Relaxed surfaces of La3Ti2Ge2Si2N11 (P42bc)

Miller indices refer to the conventional cell with roughly a = 10.5 Å, c = 10.2 Å. A slab's termination, or an adsorbate's site, needn't be the most stable one. Unless it was free, the lattice is the bulk crystal's, which may come from another functional.

A (110) slab (16 Ge, 24 La, 88 N, 16 Si and 16 Ti atoms), relaxed in r2SCAN with the first 72 atoms held:
160
Lattice="10.1807 0 0 0 14.8438 0 0 0 30.3342" pbc="T T F"
La 0.103 0.959 12.487
La 5.193 0.959 12.492
N 0.59 3.711 12.49
N 5.681 3.711 12.49
La 0.103 6.463 12.492
La 5.193 6.463 12.487
N 3.735 9.076 12.498
N 8.826 9.076 12.482
Si 0.349 9.472 12.461
Si 5.439 9.472 12.519
N 0.59 11.133 12.49
N 5.681 11.133 12.49
Si 0.349 12.793 12.519
Si 5.439 12.793 12.461
N 3.735 13.189 12.482
N 8.826 13.189 12.498
N 0.98 8.628 13.867
N 6.07 13.638 13.867
Ge 2.823 8.552 14.037
N 6.012 8.694 13.974
N 0.922 13.571 13.974
Ge 7.913 13.714 14.037
Ti 7.894 8.53 14.062
Ti 2.804 13.735 14.062
N 3.404 0.688 14.169
Si 0.349 3.74 14.15
Si 5.439 3.682 14.15
N 8.495 6.734 14.169
N 8.565 0.594 14.284
N 3.475 6.828 14.284
N 3.735 3.703 14.546
N 8.826 3.719 14.546
N 6.012 2.227 14.928
N 0.922 5.195 14.928
N 0.98 2.334 14.995
N 6.07 5.088 14.995
Ti 7.894 2.139 15.092
Ge 2.823 2.164 15.071
Ti 2.804 5.283 15.092
Ge 7.913 5.258 15.071
La 0.103 11.135 15.242
La 5.193 11.13 15.242
N 3.404 9.454 15.512
N 8.495 12.812 15.512
N 8.565 9.338 15.607
N 3.475 12.927 15.607
La 0 0 16.201
La 5.09 0 16.201
La 0 7.422 16.201
La 5.09 7.422 16.201
N 3.475 1.916 16.794
N 8.565 5.506 16.794
N 8.495 2.032 16.889
N 3.404 5.39 16.889
La 0.103 3.709 17.16
La 5.193 3.713 17.16
Ti 2.804 9.56 17.309
Ge 7.913 9.586 17.331
Ge 2.823 12.68 17.331
Ti 7.894 12.705 17.309
N 6.07 9.756 17.407
N 0.98 12.51 17.407
N 0.922 9.649 17.473
N 6.012 12.617 17.473
N 3.735 11.141 17.855
N 8.826 11.125 17.855
N 3.475 8.015 18.117
N 8.565 14.25 18.117
N 8.495 8.11 18.233
N 3.404 14.155 18.233
Si 0.349 11.104 18.251
Si 5.439 11.162 18.251
La 4.8 3.671 7.954
La 9.89 3.751 7.954
N 8.555 1.88 8.118
N 3.465 5.542 8.118
N 3.466 1.779 8.171
N 8.556 5.643 8.171
La 10.027 0.12 8.921
La 4.937 7.301 8.921
La 9.984 7.444 8.946
La 4.894 14.822 8.946
N 3.636 9.241 9.377
N 8.595 9.41 9.389
N 3.505 12.855 9.389
N 8.726 13.024 9.377
Ge 7.859 2.146 9.82
Ge 2.769 5.276 9.82
Ti 2.749 2.087 9.871
Ti 7.839 5.335 9.871
La 4.954 11.123 9.894
La 10.044 11.143 9.894
N 0.843 2.219 10.047
N 6.019 2.311 10
N 0.929 5.111 10
N 5.934 5.203 10.047
N 3.703 3.7 10.346
N 8.793 3.722 10.346
N 3.45 0.589 10.762
N 8.483 0.704 10.801
Si 0.313 3.687 10.832
Si 5.404 3.735 10.832
N 3.392 6.718 10.801
N 8.54 6.833 10.762
Ti 2.812 8.54 10.879
Ge 7.915 8.607 10.894
Ge 2.825 13.658 10.894
Ti 7.903 13.726 10.879
N 0.905 8.706 10.993
N 5.995 13.56 10.993
N 6.082 8.618 11.125
N 0.991 13.648 11.125
Ti 2.847 1.117 18.342
Ti 7.937 6.305 18.342
Ge 7.912 1.118 18.351
N 0.965 1.223 18.406
N 6.055 6.199 18.406
Ge 2.822 6.303 18.351
N 6.071 1.178 18.501
N 0.98 6.244 18.501
N 0.637 3.706 19.612
N 5.727 3.716 19.612
Si 0.401 2.082 19.837
Si 5.491 5.34 19.837
N 8.875 1.617 19.905
Si 5.558 2.092 19.924
Si 0.468 5.33 19.924
N 3.784 5.805 19.905
La 5.333 8.39 19.87
N 5.519 11.062 19.922
N 0.429 11.203 19.922
La 0.242 13.876 19.87
N 3.845 1.635 20.001
N 8.936 5.787 20.001
La 0.21 8.321 19.995
La 5.3 13.945 19.995
N 1.024 1.23 21.228
N 6.368 1.257 21.21
N 1.278 6.165 21.21
N 6.115 6.192 21.228
Ge 2.761 0.946 21.272
Ge 7.852 6.475 21.272
Ti 8.106 1.072 21.518
Ti 3.016 6.349 21.518
N 3.51 8.156 21.533
N 8.6 14.109 21.533
Si 5.435 11.091 21.61
Si 0.345 11.174 21.61
N 8.615 7.943 21.91
N 3.524 14.323 21.91
Ge 2.734 9.647 22.029
Ge 7.824 12.619 22.029
N 0.994 9.678 22.133
N 6.214 9.651 22.143
N 1.124 12.614 22.143
N 6.085 12.587 22.133
N 3.757 11.131 22.21
N 8.848 11.135 22.21
Ti 7.9 9.477 22.612
Ti 2.809 12.788 22.612

A (110) slab (16 Ge, 24 La, 88 N, 16 Si and 16 Ti atoms), relaxed in r2SCAN with the first 64 atoms held:
160
Lattice="10.1807 0 0 0 14.8438 0 0 0 30.4838" pbc="T T F"
N 0.98 8.628 12.908
N 6.07 13.638 12.908
N 6.012 8.694 13.015
N 0.922 13.571 13.015
Ti 7.894 8.53 13.103
Ge 2.823 8.552 13.078
Ti 2.804 13.735 13.103
Ge 7.913 13.714 13.078
N 3.404 0.688 13.21
Si 0.349 3.74 13.192
Si 5.439 3.682 13.192
N 8.495 6.734 13.21
N 8.565 0.594 13.326
N 3.475 6.828 13.326
N 3.735 3.703 13.588
N 8.826 3.719 13.588
N 6.012 2.227 13.97
N 0.98 2.334 14.036
N 6.07 5.088 14.036
N 0.922 5.195 13.97
Ti 7.894 2.139 14.133
Ge 2.823 2.164 14.112
Ti 2.804 5.283 14.133
Ge 7.913 5.258 14.112
La 0.103 11.135 14.283
La 5.193 11.13 14.283
N 8.565 9.338 14.648
N 3.404 9.454 14.554
N 8.495 12.812 14.554
N 3.475 12.927 14.648
La 0 0 15.242
La 5.09 0 15.242
La 0 7.422 15.242
La 5.09 7.422 15.242
N 3.475 1.916 15.835
N 8.565 5.506 15.835
N 8.495 2.032 15.93
N 3.404 5.39 15.93
La 0.103 3.709 16.201
La 5.193 3.713 16.201
Ti 2.804 9.56 16.35
Ge 7.913 9.586 16.372
N 6.07 9.756 16.448
N 0.98 12.51 16.448
Ge 2.823 12.68 16.372
Ti 7.894 12.705 16.35
N 0.922 9.649 16.514
N 6.012 12.617 16.514
N 3.735 11.141 16.896
N 8.826 11.125 16.896
N 3.475 8.015 17.158
N 8.565 14.25 17.158
N 8.495 8.11 17.274
Si 0.349 11.104 17.292
Si 5.439 11.162 17.292
N 3.404 14.155 17.274
Ti 2.804 1.108 17.38
Ge 7.913 1.13 17.406
Ge 2.823 6.292 17.406
Ti 7.894 6.313 17.38
N 0.922 1.272 17.469
N 6.012 6.15 17.469
N 6.07 1.206 17.576
N 0.98 6.216 17.576
La 5.365 7.665 8.177
La 5.299 14.571 8.153
N 4.009 9.33 8.449
N 3.895 12.969 8.433
N 7.946 9.589 8.491
N 8.034 12.489 8.502
La 9.766 10.976 8.79
Ti 2.727 2.094 8.94
Ti 7.9 5.33 8.884
La 5.955 11.138 8.925
N 6.01 2.256 9.152
N 6.098 5.218 9.166
Ge 7.788 2.216 9.345
N 8.811 3.705 9.305
N 3.686 3.759 9.28
N 0.958 5.191 9.296
N 1.024 2.222 9.357
Ge 2.7 5.289 9.372
N 3.44 0.579 9.649
N 8.552 0.719 9.713
N 3.545 6.81 9.655
N 8.473 6.772 9.722
Si 5.381 3.762 9.787
Ti 2.891 8.703 9.806
Ge 2.88 13.555 9.849
Si 0.32 3.698 9.868
Ti 8.005 13.721 9.87
Ge 7.942 8.528 9.954
N 1.03 9.008 9.99
N 1.066 13.451 10.137
N 6.12 13.689 10.197
N 6.11 8.489 10.317
La 0.201 0.878 11.422
N 0.432 3.705 11.535
N 5.558 3.75 11.49
La 0.09 6.525 11.467
N 8.887 8.99 11.485
N 3.714 9.074 11.527
Si 0.399 9.504 11.508
N 5.734 11.123 11.468
Si 5.438 12.8 11.526
N 3.758 13.215 11.509
N 8.872 13.264 11.506
La 5.184 0.95 11.607
La 5.295 6.448 11.643
Si 5.404 9.457 11.579
Si 0.383 12.764 11.564
N 0.465 11.132 11.796
N 5.555 3.71 18.688
La 0.204 13.87 18.84
Si 0.313 2.035 18.905
Si 5.474 5.342 18.92
La 0.093 8.372 18.876
N 5.523 11.127 18.949
N 3.796 1.568 18.999
N 8.805 1.652 18.957
Si 5.49 2.082 18.976
N 0.643 3.701 19.016
Si 0.348 5.378 18.958
N 3.782 5.842 18.978
N 8.849 5.793 18.975
N 0.468 11.172 18.994
La 5.18 13.947 19.016
La 5.291 8.3 19.062
N 1.02 1.067 20.167
N 6.157 6.029 20.346
N 1.03 6.267 20.287
Ge 2.852 1.106 20.53
N 6.12 1.586 20.494
Ge 7.97 6.133 20.634
Ti 2.915 6.3 20.614
Si 5.41 11.12 20.616
Ti 7.981 1.281 20.678
Si 0.291 11.184 20.696
N 8.53 8.001 20.835
N 3.461 8.141 20.771
N 3.383 14.194 20.762
N 8.635 14.232 20.829
Ge 2.698 9.638 21.139
N 6.114 9.644 21.127
Ge 7.791 12.711 21.112
N 3.721 11.127 21.179
N 8.776 11.181 21.204
N 6.049 12.613 21.188
N 0.919 9.678 21.331
N 1.008 12.64 21.318
Ti 7.818 9.516 21.543
La 0.864 3.716 21.559
Ti 2.81 12.752 21.6
La 4.675 3.554 21.694
N 9.099 1.908 22.035
N 2.855 2.167 21.993
N 2.944 5.067 21.982
N 8.985 5.547 22.05
La 0.274 0.243 22.307
La 0.208 7.149 22.331

A (101) slab (16 Ge, 24 La, 88 N, 16 Si and 16 Ti atoms), relaxed in r2SCAN with the first 67 atoms held:
160
Lattice="10.4961 0 0 0 14.6224 0 0 0 30.195" pbc="T T F"
N 0.798 9.518 12.077
N 9.821 1.972 12.224
Ge 7.577 4.762 12.166
N 6.046 9.344 12.245
Ti 8.2 12.062 12.151
Si 4.094 0.655 12.704
N 3.325 5.009 12.736
Si 1.195 7.936 12.732
N 1.775 12.38 12.776
Ti 4.52 3.625 13.242
N 9.036 4.882 13.321
La 5.248 6.865 13.285
Ge 0.731 10.926 13.279
N 6.696 12.185 13.329
La 0 14.176 13.285
N 2.503 0.808 13.433
N 6.183 4.466 13.361
N 9.546 11.622 13.414
N 2.774 7.992 13.477
Ti 9.768 3.154 13.699
N 0 7.276 13.709
Ge 5.979 10.503 13.69
N 5.248 14.587 13.709
Si 9.301 6.28 14.339
N 7.722 7.023 14.417
N 4.298 10.616 14.389
Si 6.402 13.562 14.367
N 0.935 3.247 14.543
N 7.993 14.286 14.543
La 1.948 5.541 14.712
La 3.304 12.85 14.715
Ge 2.329 2.044 14.802
Ti 2.952 9.34 14.79
N 1.448 10.514 14.95
N 3.788 3.194 14.958
N 8.573 2.606 15.067
N 7.023 9.956 15.128
La 7.196 4.565 15.659
N 4.451 5.75 15.731
La 8.552 11.879 15.657
N 0.675 13.042 15.669
Ge 8.167 0.995 15.82
Ti 7.544 8.294 15.805
N 9.699 5.577 15.899
N 5.923 12.827 15.878
N 1.924 1.242 16.39
Si 4.053 4.169 16.386
N 3.473 8.613 16.43
Si 1.154 11.51 16.358
La 0 3.098 16.939
Ge 4.517 7.159 16.933
La 5.248 10.409 16.939
Ti 0.728 14.48 16.896
N 9.561 0.699 17.015
N 6.708 1.115 16.975
N 9.048 8.418 16.983
N 2.474 4.224 17.131
N 6.198 7.855 17.068
N 2.745 11.664 17.087
Ge 9.765 6.735 17.343
N 5.248 3.509 17.363
N 0 10.82 17.363
Ti 5.976 14.01 17.353
Si 6.443 2.513 17.993
N 0.95 6.849 18.043
Si 9.343 9.795 18.021
N 8.022 3.256 18.07
N 7.254 2.701 7.807
Ti 7.739 1.07 8.434
La 8.481 4.59 8.368
N 0.428 5.847 8.429
N 8.794 13.786 8.363
Ge 8.136 8.177 8.465
N 4.61 13.175 8.595
N 6.405 5.485 8.809
N 3.563 1.632 9.024
N 1.689 8.938 9.098
La 6.992 12.648 9.115
La 5.277 3.277 9.17
Si 1.124 4.672 9.343
Si 4.024 11.869 9.403
Ge 4.47 0.158 9.487
Ti 0.68 7.443 9.474
N 6.3 0.547 9.627
La 0.256 10.544 9.629
N 9.536 8.373 9.692
N 6.752 8.548 9.666
N 8.951 1.407 9.811
N 0.11 3.514 9.925
N 2.705 4.482 9.877
N 5.127 10.759 9.903
Ge 9.613 14.315 9.93
Ti 6.066 6.767 10.049
N 2.475 11.652 9.957
Si 6.414 9.932 10.633
N 7.891 10.861 10.71
N 0.789 14.251 10.668
La 2.093 1.984 10.779
Si 9.381 2.736 10.755
La 3.259 9.131 10.849
N 7.829 3.51 10.885
N 4.37 6.925 10.895
Ge 2.95 5.803 11.132
Ti 2.227 13.141 11.118
N 3.756 14.317 11.25
N 1.468 6.991 11.251
N 8.573 13.696 11.405
N 7.194 6.433 11.56
La 7.135 1.112 11.862
N 4.637 2.172 12.047
La 8.55 8.338 11.958
La 3.243 1.707 18.313
La 1.94 9.107 18.319
N 7.751 10.468 18.275
N 4.347 14.04 18.321
Ti 2.293 5.552 18.438
Ge 2.925 12.855 18.471
N 3.819 6.69 18.644
N 7.254 13.408 18.659
N 1.52 14.071 18.658
N 8.675 6.196 18.758
La 7.155 8.129 19.206
La 8.582 0.878 19.261
N 0.762 1.857 19.495
Ti 8.246 4.51 19.484
N 9.969 9.094 19.479
Ge 7.519 11.787 19.541
N 5.955 1.844 19.563
N 4.552 9.086 19.618
N 3.055 11.815 19.978
N 1.888 4.752 20.11
Si 4.014 7.548 20.148
Si 1.217 0.305 20.155
N 9.688 4.17 20.523
La 10.345 6.697 20.518
N 5.995 11.609 20.543
Ge 0.772 3.317 20.613
La 5.465 13.949 20.609
Ti 4.421 10.64 20.683
Ge 5.712 3.062 20.844
N 6.759 4.496 20.86
N 2.413 7.597 20.946
N 8.991 11.711 20.879
N 2.728 0.464 21.034
N 0.052 14.052 21.064
Ti 9.407 9.701 21.178
N 4.958 6.647 21.272
Si 9.027 13.377 21.294
N 7.718 14.352 21.343
Si 6.494 6.067 21.44
N 7.932 6.91 21.551
N 8.374 8.187 21.594
La 1.463 11.997 21.597
N 4.399 2.998 22.012
La 3.057 5.093 22.018
Ge 2.211 9.067 21.999
N 0.552 9.719 22.128
Ti 2.934 1.78 22.305
N 1.623 3.002 22.253
N 3.377 10.367 22.302

A (111) slab (16 Ge, 24 La, 88 N, 16 Si and 16 Ti atoms), relaxed in r2SCAN with the first 64 atoms held:
160
Lattice="14.6224 0 0 7.0882 12.7896 0 0 0 28.6991" pbc="T T F"
Ge 5.044 5.483 11.945
N 15.337 11.393 11.931
N 12.367 9.994 11.971
Ge 14.975 1.519 12.282
Ti 12.37 6.001 12.292
La 3.99 2.351 12.368
La 8.861 6.333 12.431
La 14.846 8.745 12.368
La 20.687 11.074 12.427
Si 11.916 0.785 12.597
Si 10.201 3.629 12.55
N 10.89 2.108 12.716
Ti 7.23 2.973 12.749
N 11.094 7.335 12.732
N 7.123 8.503 12.716
Ge 16.949 11.296 12.781
N 3.894 6.591 12.907
N 7.988 12.631 12.866
N 5.846 4.243 13.017
N 17.244 9.47 12.965
Ge 11.208 9.114 13.118
Ti 9.649 11.816 13.124
N 9.526 9.909 13.232
La 13.378 12.185 13.203
N 14.862 2.499 13.817
N 2.864 4.271 13.939
N 13.098 5.492 13.935
N 15.96 6.693 13.92
Si 8.149 9.074 13.916
N 12.651 0.315 14.111
N 10.047 4.519 14.058
Si 17.541 5.993 14.231
N 7.661 2.593 14.575
N 16.829 11.834 14.562
La 12.628 3.129 14.653
N 14.688 10.129 14.711
N 5.105 1.607 14.831
Ti 16.138 3.375 14.915
Ge 14.552 6.061 14.944
N 8.883 7.818 14.882
N 11.755 9.149 14.895
N 10.089 12.199 14.93
N 7.425 10.279 14.969
Ge 8.811 3.879 15.281
Ti 18.556 12.218 15.29
La 0.446 0.263 15.367
La 5.314 4.243 15.425
La 11.302 6.658 15.367
La 17.145 8.987 15.429
Si 15.43 11.47 15.549
Si 6.686 1.559 15.596
N 7.346 0.021 15.715
N 3.579 6.415 15.715
Ti 13.416 9.19 15.748
N 19.104 10.455 15.73
Ge 3.697 0.866 15.78
N 14.964 4.518 15.905
N 7.608 5.171 15.865
N 2.242 2.01 15.963
N 13.856 7.363 16.016
Ti 7.701 7.019 16.123
Ge 6.094 9.692 16.117
N 5.973 7.835 16.23
La 9.832 10.102 16.202
N 7.278 6.335 8.031
N 9.976 8.572 8.043
N 5.424 9.658 8
N 8.419 11.133 8.251
La 5.362 7.451 8.548
Si 9.683 10.116 8.55
N 2.447 2.957 8.697
N 14.319 7.447 8.779
Ti 8.577 7.459 8.791
N 9.897 3.735 8.932
Ge 6.9 10.299 8.882
N 11.753 0.341 8.971
N 14.826 1.562 8.984
Ti 4.066 3.477 9.163
N 12.253 5.905 9.177
N 15.869 10.174 9.197
La 2.441 0.439 9.342
La 7.749 4.457 9.343
Ge 15.687 8.404 9.337
La 18.467 10.829 9.328
La 11.957 8.226 9.366
N 4.905 1.852 9.46
Si 15.549 3.018 9.54
N 8.069 0.743 9.589
N 10.831 10.73 9.56
Ti 13.416 0.546 9.724
N 14.895 4.57 9.687
Si 13.895 5.946 9.653
Ge 10.797 5.052 9.778
N 7.379 8.645 9.79
La 10.18 1.731 10.028
N 9.419 6.333 10.023
N 20.913 11.516 10.114
Ti 14.987 11.664 10.069
Ge 6.334 0.988 10.204
N 13.14 11.931 10.336
N 16.701 7.669 10.667
N 3.977 4.482 10.761
Si 11.697 11.225 10.905
N 6.314 6.406 10.98
N 19.558 8.944 11.002
N 1.526 2.373 11.131
Si 6.464 8.124 11.216
N 13.908 6.584 11.338
N 13.279 1.149 11.573
N 11.204 4.636 11.58
La 16.203 5.26 11.62
N 8.644 3.692 11.761
N 10.895 12.471 11.84
Ti 18.1 8.205 11.875
N 18.316 12.126 11.905
N 6.311 1.533 11.984
N 9.559 3.338 16.865
Si 4.579 7.026 16.899
N 11.381 0.248 16.957
N 13.757 2.334 17.037
N 12.399 4.827 17.094
N 16.093 10.853 17.126
N 6.609 2.314 17.195
Si 13.953 4.061 17.25
N 11.104 8.017 17.33
N 8.615 12.009 17.3
La 9.296 1.188 17.582
N 3.885 0.707 17.824
N 13.301 9.542 17.817
N 5.42 5.902 17.908
N 18.444 8.282 17.902
Ge 12.527 1.36 18.031
N 8.328 7.228 17.996
N 6.386 10.071 18.002
Ti 10.963 3.994 18.063
Ge 15.033 9.829 18.186
La 18.827 11.007 18.232
La 7.646 4.564 18.266
Ti 5.24 1.979 18.443
La 13.444 6.882 18.43
N 10.817 10.661 18.391
Si 11.648 9.246 18.509
Si 9.999 12.109 18.466
La 1.315 1.793 18.621
N 14.647 4.702 18.686
Ge 10.132 7.076 18.676
Ti 7.464 11.671 18.749
N 13.504 0.016 18.813
N 11.135 2.257 18.836
N 9.998 5.285 19.007
N 17.269 5.833 19.048
La 6.451 8.002 19.003
Ti 17.327 7.656 19.233
N 15.687 8.544 19.219
N 5.202 3.563 19.274
Si 16.161 4.598 19.374
Ge 4.54 5.299 19.499
N 11.454 8.013 19.739
N 8.913 12.396 19.765
N 2.123 3.26 20.05

A (001) slab (16 Ge, 24 La, 88 N, 16 Si and 16 Ti atoms), relaxed in r2SCAN with the first 80 atoms held:
160
Lattice="10.4961 0 0 0 10.4961 0 0 0 34.1772" pbc="T T F"
Ge 2.329 0.731 12.929
Ti 9.768 2.296 12.91
Ti 4.52 2.952 12.91
Ge 7.577 4.517 12.929
Ge 2.919 5.979 12.929
Ti 5.976 7.544 12.91
Ti 0.728 8.2 12.91
Ge 8.167 9.765 12.929
N 8.573 0.95 13.511
N 3.325 4.298 13.511
N 7.172 6.198 13.511
N 1.924 9.546 13.511
N 0.935 1.775 13.581
N 6.183 3.473 13.581
N 4.313 7.023 13.581
N 9.561 8.721 13.581
N 3.788 1.448 13.842
N 9.036 3.8 13.842
N 1.46 6.696 13.842
N 6.708 9.048 13.842
La 0 0 15.197
La 5.248 5.248 15.197
La 7.196 1.944 15.3
La 1.948 3.304 15.3
La 8.548 7.192 15.3
La 3.3 8.552 15.3
Si 4.053 1.154 15.546
Si 9.301 4.094 15.546
Si 1.195 6.402 15.546
Si 6.443 9.343 15.546
N 5.248 0 15.787
N 0 5.248 15.787
N 2.474 0.675 16.119
N 7.722 4.573 16.119
N 2.774 5.923 16.119
N 8.022 9.821 16.119
N 9.699 2.503 16.176
N 4.451 2.745 16.176
N 6.046 7.751 16.176
N 0.798 7.993 16.176
Ti 2.296 0.728 18.001
Ge 9.765 2.329 18.02
Ge 4.517 2.919 18.02
Ti 7.544 4.52 18.001
Ti 2.952 5.976 18.001
Ge 5.979 7.577 18.02
Ge 0.731 8.167 18.02
Ti 8.2 9.768 18.001
N 0.95 1.924 18.601
N 6.198 3.325 18.601
N 4.298 7.172 18.601
N 9.546 8.573 18.601
N 8.721 0.935 18.672
N 3.473 4.313 18.672
N 7.023 6.183 18.672
N 1.775 9.561 18.672
N 3.8 1.46 18.932
N 9.048 3.788 18.932
N 1.448 6.708 18.932
N 6.696 9.036 18.932
La 0 0 20.287
La 5.248 5.248 20.287
La 7.192 1.948 20.39
La 1.944 3.3 20.39
La 8.552 7.196 20.39
La 3.304 8.548 20.39
Si 4.094 1.195 20.636
Si 9.343 4.053 20.636
Si 1.154 6.443 20.636
Si 6.402 9.301 20.636
N 5.248 0 20.878
N 0 5.248 20.878
N 9.821 2.474 21.209
N 4.573 2.774 21.209
N 5.923 7.722 21.209
N 0.675 8.022 21.209
N 2.503 0.798 21.267
N 7.751 4.451 21.267
N 2.745 6.046 21.267
N 7.993 9.699 21.267
Ge 9.562 2.238 7.602
Ge 4.314 3.01 7.602
Ge 6.182 7.486 7.602
Ge 0.934 8.258 7.602
Ti 2.241 0.951 7.724
Ti 7.489 4.297 7.724
Ti 3.007 6.199 7.724
Ti 8.255 9.545 7.724
N 0.81 1.96 8.304
N 6.058 3.288 8.304
N 4.438 7.208 8.304
N 9.686 8.537 8.304
N 8.635 0.727 8.365
N 3.387 4.521 8.365
N 7.11 5.975 8.365
N 1.861 9.769 8.365
N 3.561 1.657 8.809
N 8.809 3.591 8.809
N 1.687 6.905 8.809
N 6.936 8.839 8.809
La 0 0 9.972
La 5.248 5.248 9.972
La 7.162 1.92 10.134
La 1.914 3.328 10.134
La 8.582 7.168 10.134
La 3.334 8.576 10.134
N 5.248 0 10.403
Si 4.072 1.221 10.426
Si 9.32 4.027 10.426
N 0 5.248 10.403
Si 1.176 6.469 10.426
Si 6.424 9.275 10.426
N 9.881 2.491 11.018
N 4.633 2.757 11.018
N 5.863 7.739 11.018
N 0.615 8.005 11.018
N 2.522 0.778 11.098
N 7.77 4.47 11.098
N 2.726 6.026 11.098
N 7.975 9.718 11.098
Ge 2.35 0.647 23.09
Ti 9.782 2.301 23.12
Ti 4.534 2.947 23.12
Ge 7.598 4.601 23.09
Ge 2.898 5.895 23.09
Ti 5.962 7.549 23.12
Ti 0.714 8.195 23.12
Ge 8.146 9.849 23.09
N 8.421 1.08 23.599
N 3.173 4.168 23.599
N 7.323 6.328 23.599
N 2.075 9.416 23.599
N 0.924 1.629 23.731
N 6.172 3.619 23.731
N 4.324 6.878 23.731
N 9.572 8.867 23.731
N 3.883 1.295 23.912
N 9.131 3.953 23.912
N 1.365 6.543 23.912
N 6.613 9.201 23.912
La 0 0 25.608
La 7.179 1.975 25.559
La 1.931 3.273 25.559
La 5.248 5.248 25.608
La 8.565 7.223 25.559
La 3.317 8.521 25.559
Si 4.048 1.141 25.651
Si 9.296 4.107 25.651
Si 1.2 6.389 25.651
Si 6.448 9.355 25.651
N 5.248 0 25.994
N 9.75 2.47 25.996
N 4.502 2.778 25.996
N 0 5.248 25.994
N 5.994 7.718 25.996
N 0.746 8.026 25.996
N 2.454 0.692 26.138
N 7.702 4.556 26.138
N 2.794 5.94 26.138
N 8.042 9.804 26.138
